Relaxed surfaces of HfTiO4 (P2/c)

Miller indices refer to the conventional cell with roughly a = 4.7 Å, b = 5.6 Å, c = 5.1 Å, beta = 91.0°. A slab's termination, or an adsorbate's site, needn't be the most stable one. Unless it was free, the lattice is the bulk crystal's, which may come from another functional.

A (111) slab (6 Hf, 24 O and 6 Ti atoms), relaxed in RPBE:
36
Lattice="6.8965 0 0 3.2221 6.7183 0 0 0 23.3915" pbc="T T F"
O 3.123 0.961 7.653
O 5.956 1.427 7.872
O 3.871 5.822 7.882
O 7.807 5.179 8.348
O 5.537 3.794 8.543
Ti 4.189 2.071 8.59
Hf 5.817 5.871 8.576
Ti 9.361 6.437 8.759
Hf 7.383 2.979 8.889
O 2.62 3.101 9.308
O 0.648 1.092 9.755
O 4.524 0.934 9.987
O 2.764 5.709 10.64
O 5.59 5.876 10.562
O 7.348 3.655 10.831
Hf 2.548 3.825 11.302
Ti 0.977 0.374 11.438
O 4.538 3.242 11.513
O 2.358 1.581 11.879
Ti 5.919 4.45 11.954
Hf 4.349 0.998 12.09
O 6.445 1.169 12.561
O 4.528 5.666 12.83
O 7.354 5.832 12.752
O 2.372 3.889 13.405
O 6.248 3.731 13.636
O 4.277 1.722 14.083
Hf 6.41 1.844 14.503
Ti 7.654 5.104 14.633
O 1.36 1.03 14.849
Ti 2.708 2.752 14.802
Hf 4.301 5.67 14.815
O 9.208 6.362 15.043
O 7.837 3.396 15.52
O 6.248 5.72 15.509
O 3.774 3.862 15.739

A (111) slab with H added as an adsorbate (1 H, 6 Hf, 24 O and 6 Ti atoms, net moment 1 μB), relaxed in RPBE with the first 22 atoms held:
37
Lattice="6.8965 0 0 3.2221 6.7183 0 0 0 23.3915" pbc="T T F"
O 3.123 0.961 6.403
O 5.956 1.427 6.622
O 3.871 5.822 6.632
O 7.807 5.179 7.098
Ti 4.189 2.071 7.34
O 5.537 3.794 7.293
Hf 5.817 5.871 7.326
Ti 9.361 6.437 7.509
Hf 7.383 2.979 7.639
O 2.62 3.101 8.058
O 0.648 1.092 8.505
O 4.524 0.934 8.737
O 5.59 5.876 9.312
O 2.764 5.709 9.39
O 7.348 3.655 9.581
Hf 2.548 3.825 10.052
Ti 0.977 0.374 10.188
O 4.538 3.242 10.263
O 2.358 1.581 10.629
Ti 5.919 4.45 10.704
Hf 4.349 0.998 10.84
O 6.445 1.169 11.311
O 7.335 5.839 11.492
O 4.5 5.646 11.581
O 2.27 3.879 12.156
O 6.248 3.744 12.407
O 4.301 1.724 12.847
Hf 6.401 1.833 13.244
Ti 7.827 4.964 13.287
O 1.4 0.983 13.585
Ti 2.673 2.749 13.627
Hf 4.295 5.669 13.561
O 9.24 6.339 13.791
O 7.767 3.299 14.335
O 3.78 3.874 14.526
O 6.222 5.624 14.529
H 6.276 5.016 15.285

A (111) slab with H added as an adsorbate (1 H, 6 Hf, 24 O and 6 Ti atoms, net moment 1 μB), relaxed in RPBE with the first 22 atoms held:
37
Lattice="6.8965 0 0 3.2221 6.7183 0 0 0 23.3915" pbc="T T F"
O 3.123 0.961 6.403
O 5.956 1.427 6.622
O 3.871 5.822 6.632
O 7.807 5.179 7.098
Ti 4.189 2.071 7.34
O 5.537 3.794 7.293
Hf 5.817 5.871 7.326
Ti 9.361 6.437 7.509
Hf 7.383 2.979 7.639
O 2.62 3.101 8.058
O 0.648 1.092 8.505
O 4.524 0.934 8.737
O 5.59 5.876 9.312
O 2.764 5.709 9.39
O 7.348 3.655 9.581
Hf 2.548 3.825 10.052
Ti 0.977 0.374 10.188
O 4.538 3.242 10.263
O 2.358 1.581 10.629
Ti 5.919 4.45 10.704
Hf 4.349 0.998 10.84
O 6.445 1.169 11.311
O 7.38 5.851 11.483
O 4.534 5.673 11.628
O 2.247 3.846 12.198
O 6.311 3.751 12.469
O 4.294 1.734 12.838
Hf 6.411 1.811 13.22
Ti 7.672 5.185 13.319
O 1.42 1.155 13.604
Ti 2.804 2.75 13.556
Hf 4.396 5.738 13.611
O 9.3 6.457 13.808
O 6.314 5.816 14.326
O 7.863 3.47 14.548
O 3.832 3.927 14.49
H 7.865 3.691 15.492

A (11-1) slab (6 Hf, 24 O and 6 Ti atoms), relaxed in RPBE:
36
Lattice="7.1504 0 0 -3.3571 6.6519 0 0 0 23.5147" pbc="T T F"
O 5.115 3.31 7.578
O 2.74 1.129 7.952
O 0.617 2.978 8.041
O 6.119 0.686 8.476
Ti 1.003 1.325 8.586
Hf 4.409 1.905 8.729
Hf -0.77 4.376 8.697
O -2.387 5.801 8.777
Ti 2.954 5.546 9.28
O 0.94 5.506 9.456
O 3.133 3.606 9.579
O -1.257 3.288 10.256
O 1.226 1.522 10.469
O 3.98 1.272 10.792
O 2.948 6.035 11.052
Hf 2.616 2.85 11.396
Ti 0.822 6.178 11.389
O -0.992 5.705 11.625
O 0.992 4.038 11.89
Hf 0.741 0.242 12.119
Ti -0.822 3.565 12.125
O 4.203 3.708 12.463
O -0.623 1.819 12.723
O 2.131 1.569 13.046
O 1.257 6.455 13.258
O 4.017 6.137 13.936
O -0.94 4.237 14.059
Ti 4.196 4.197 14.235
O 2.387 3.943 14.738
Hf 6.098 1.186 14.786
Hf 0.77 5.367 14.818
Ti 2.354 1.766 14.929
O 4.389 2.405 15.038
O 2.74 0.113 15.474
O 0.618 1.962 15.563
O 2.036 6.433 15.937

A (11-1) slab with H added as an adsorbate (1 H, 6 Hf, 24 O and 6 Ti atoms, net moment 1 μB), relaxed in RPBE with the first 23 atoms held:
37
Lattice="7.1504 0 0 -3.3571 6.6519 0 0 0 23.5147" pbc="T T F"
O 5.115 3.31 6.328
O 2.74 1.129 6.702
O 0.617 2.978 6.791
O 6.119 0.686 7.226
Ti 1.003 1.325 7.336
Hf -0.77 4.376 7.447
Hf 4.409 1.905 7.479
O -2.387 5.801 7.527
Ti 2.954 5.546 8.03
O 0.94 5.506 8.206
O 3.133 3.606 8.329
O -1.257 3.288 9.006
O 1.226 1.522 9.219
O 3.98 1.272 9.542
O 2.948 6.035 9.802
Hf 2.616 2.85 10.146
Ti 0.822 6.178 10.139
O -0.992 5.705 10.375
O 0.992 4.038 10.64
Hf 0.741 0.242 10.869
Ti -0.822 3.565 10.875
O 4.203 3.708 11.213
O -0.623 1.819 11.473
O 2.137 1.563 11.821
O 1.258 6.444 12.055
O 3.958 6.176 12.709
O -0.897 4.249 12.851
Ti 4.178 4.156 13.018
Hf 6.162 1.219 13.449
Hf 0.71 5.293 13.519
O 2.336 3.946 13.639
Ti 2.399 1.778 13.683
O 4.426 2.372 13.839
O 2.833 0.12 14.308
O 0.613 1.934 14.311
O 2.06 6.452 14.878
H 4.826 0.272 15.492

A (11-1) slab with H added as an adsorbate (1 H, 6 Hf, 24 O and 6 Ti atoms, net moment 1 μB), relaxed in RPBE with the first 23 atoms held:
37
Lattice="7.1504 0 0 -3.3571 6.6519 0 0 0 23.5147" pbc="T T F"
O 5.115 3.31 6.328
O 2.74 1.129 6.702
O 0.617 2.978 6.791
O 6.119 0.686 7.226
Ti 1.003 1.325 7.336
Hf -0.77 4.376 7.447
Hf 4.409 1.905 7.479
O -2.387 5.801 7.527
Ti 2.954 5.546 8.03
O 0.94 5.506 8.206
O 3.133 3.606 8.329
O -1.257 3.288 9.006
O 1.226 1.522 9.219
O 3.98 1.272 9.542
O 2.948 6.035 9.802
Hf 2.616 2.85 10.146
Ti 0.822 6.178 10.139
O -0.992 5.705 10.375
O 0.992 4.038 10.64
Hf 0.741 0.242 10.869
Ti -0.822 3.565 10.875
O 4.203 3.708 11.213
O -0.623 1.819 11.473
O 2.145 1.564 11.848
O 1.274 6.465 12.067
O 4.033 6.142 12.7
O -0.867 4.318 12.902
Ti 4.335 4.171 13.007
Hf 6.089 1.124 13.505
Ti 2.315 1.933 13.646
O 2.35 3.862 13.573
Hf 0.844 5.283 13.55
O 4.413 2.382 13.811
O 0.609 1.927 14.308
O 2.804 0.132 14.531
O 2.026 6.417 14.737
H 3.418 0.355 15.258
